Relaxed point defects in CuHg2InSe4 (Cm)

Each is one defect in a periodic cell, named by the atoms that it adds and removes. Nearby atoms may have rearranged, and its site needn't be the most stable one. Unless it was free, the lattice is the bulk crystal's, which may come from another functional.

One interstitial S atom (Cu6Hg12In6SSe24, charge -2), loosely relaxed in r2SCAN+rVV10:
49
Lattice="4.4582 -6.2945 6.46 4.4582 6.2945 6.46 -11.2025 -6.2945 6.376" pbc="T T T"
In -1.646 -2.095 3.145
Se -1.536 -4.292 4.642
Se -1.54 0.097 4.649
Se 2.255 2.29 5.075
Se -5.408 -4.212 5.341
Se 2.415 -2.091 5.386
Hg 0.967 -4.269 5.697
Hg 0.975 0.093 5.694
Cu -3.246 -4.233 6.415
Cu -3.249 0.031 6.423
Cu 4.384 -2.117 6.77
Se 4.599 -4.671 7.252
Se 4.61 0.452 7.26
Se -2.99 -2.102 7.559
Se -3.182 -6.242 7.805
Se 4.675 4.176 7.809
Se -7.277 -6.315 8.32
Se 0.555 -4.22 8.367
Se 0.55 0.02 8.361
Hg -9.109 -4.355 8.846
S 4.458 -2.101 9.02
Hg -8.767 -8.396 9.158
Hg -0.935 -6.36 9.202
In -4.991 -2.114 9.189
Hg -0.878 -2.1 9.233
Hg -0.941 2.158 9.207
In 2.942 -4.044 9.434
In 2.938 -0.156 9.427
In -5.041 -6.316 9.597
Se -5.006 -4.059 10.983
Se -4.995 -0.166 10.99
Se -5.03 -8.409 11.238
Se 2.349 -2.095 11.481
Se 6.735 -0.166 11.55
Se -0.95 -6.279 11.798
Se -1.056 -2.104 11.838
Hg 4.891 -2.066 11.969
Hg -2.593 -4.215 12.053
Hg -2.583 0.014 12.059
Hg -2.517 -8.391 12.187
Cu -6.868 -3.797 12.554
Cu -6.844 -0.435 12.567
Cu 0.885 -2.098 13.306
Se 1.273 -4.248 14.265
Se -2.964 -8.397 14.812
Se -2.821 -4.183 14.774
Se 5.035 -2.104 14.777
Hg -4.645 -6.151 15.323
In -0.59 -4.212 16.056

One interstitial S atom (Cu6Hg12In6SSe24), loosely relaxed in r2SCAN+rVV10:
49
Lattice="4.4582 -6.2945 6.46 4.4582 6.2945 6.46 -11.2025 -6.2945 6.376" pbc="T T T"
In -1.628 -2.267 3.104
Se -1.768 -4.369 4.732
Se -1.542 -0.126 4.692
Se 2.302 -2.36 5.181
Se 2.448 1.989 5.242
Se -5.498 -4.256 5.333
Hg 0.667 -4.392 5.695
Hg 0.973 -0.171 5.678
Cu 4.317 -2.503 6.38
Cu -3.26 -0.05 6.43
Cu -3.407 -4.284 6.515
Se -3.145 -2.152 7.608
Se -3.164 -6.381 7.681
Se 4.62 -4.513 7.68
Se 4.719 4.225 7.757
Se 4.831 1.036 8.117
S 4.651 -1.369 8.207
Se -7.321 -6.075 8.261
Se 0.513 0.02 8.317
Se 0.466 -4.207 8.372
Hg -8.672 -8.183 9.03
Hg -0.968 -6.389 9.135
Hg -8.939 -3.922 9.059
Hg -1.015 -2.044 9.148
Hg -0.873 2.232 9.223
In -5.065 -2.089 9.331
In -5.057 -6.376 9.446
In 2.77 -4.322 9.525
In 2.786 -0.234 9.491
Se -4.937 -4.18 10.962
Se -5.033 -8.435 11.139
Se -5.012 -0.044 11.055
Se 2.704 -2.277 11.25
Se -0.911 -6.403 11.728
Se -0.954 -2.159 11.737
Hg -2.462 -4.333 11.841
Se 6.746 -0.162 11.817
Hg 5.219 -2.332 11.923
Hg -2.552 -0.133 12.045
Hg -2.563 -8.442 12.185
Cu -6.652 -3.902 12.612
Cu -6.781 -0.185 12.753
Cu 1.069 -2.207 13.042
Se 1.417 -4.298 14.15
Se -2.613 -3.933 14.579
Se 5.076 -2.101 14.698
Se -2.975 -8.129 14.813
Hg -4.019 -5.679 15.809
In -0.434 -4.196 15.937

One interstitial S atom (Cu6Hg12In6SSe24, charge -1, atomic moments summing to 0.8 μB), loosely relaxed in r2SCAN+rVV10:
49
Lattice="4.4582 -6.2945 6.46 4.4582 6.2945 6.46 -11.2025 -6.2945 6.376" pbc="T T T"
In -1.642 -2.108 3.129
Se -1.534 -4.282 4.659
Se -1.535 0.073 4.657
Se 2.258 2.266 5.08
Se -5.406 -4.208 5.334
Se 2.429 -2.081 5.377
Hg 0.952 -4.241 5.72
Hg 0.957 0.085 5.717
Cu -3.254 -4.233 6.422
Cu -3.251 0.027 6.429
Cu 4.436 -2.102 6.77
Se 4.578 -4.652 7.295
Se 4.591 0.436 7.304
Se -3.018 -2.105 7.566
Se -3.18 -6.244 7.797
Se 4.687 4.174 7.785
Se -7.287 -6.316 8.295
Se 0.529 -4.219 8.372
Se 0.529 0.016 8.367
Hg -9.084 -4.356 8.856
S 4.412 -2.101 9.012
Hg -8.749 -8.402 9.15
Hg -0.944 -6.372 9.202
In -5.009 -2.109 9.203
Hg -0.913 -2.102 9.226
Hg -0.949 2.167 9.206
In 2.891 -4.068 9.465
In 2.888 -0.144 9.466
In -5.055 -6.315 9.57
Se -4.983 -4.079 10.975
Se -4.987 -0.139 10.983
Se -5.011 -8.408 11.216
Se 2.394 -2.1 11.481
Se 6.728 -0.131 11.564
Se -0.943 -6.288 11.792
Se -1.041 -2.099 11.829
Hg -2.562 -4.222 12.027
Hg 4.937 -2.068 11.991
Hg -2.565 0.02 12.035
Hg -2.5 -8.393 12.196
Cu -6.848 -3.82 12.543
Cu -6.836 -0.409 12.559
Cu 0.888 -2.097 13.293
Se 1.278 -4.247 14.253
Se -2.83 -4.184 14.747
Se -2.98 -8.398 14.812
Se 5.035 -2.106 14.775
Hg -4.61 -6.158 15.335
In -0.6 -4.207 16.025
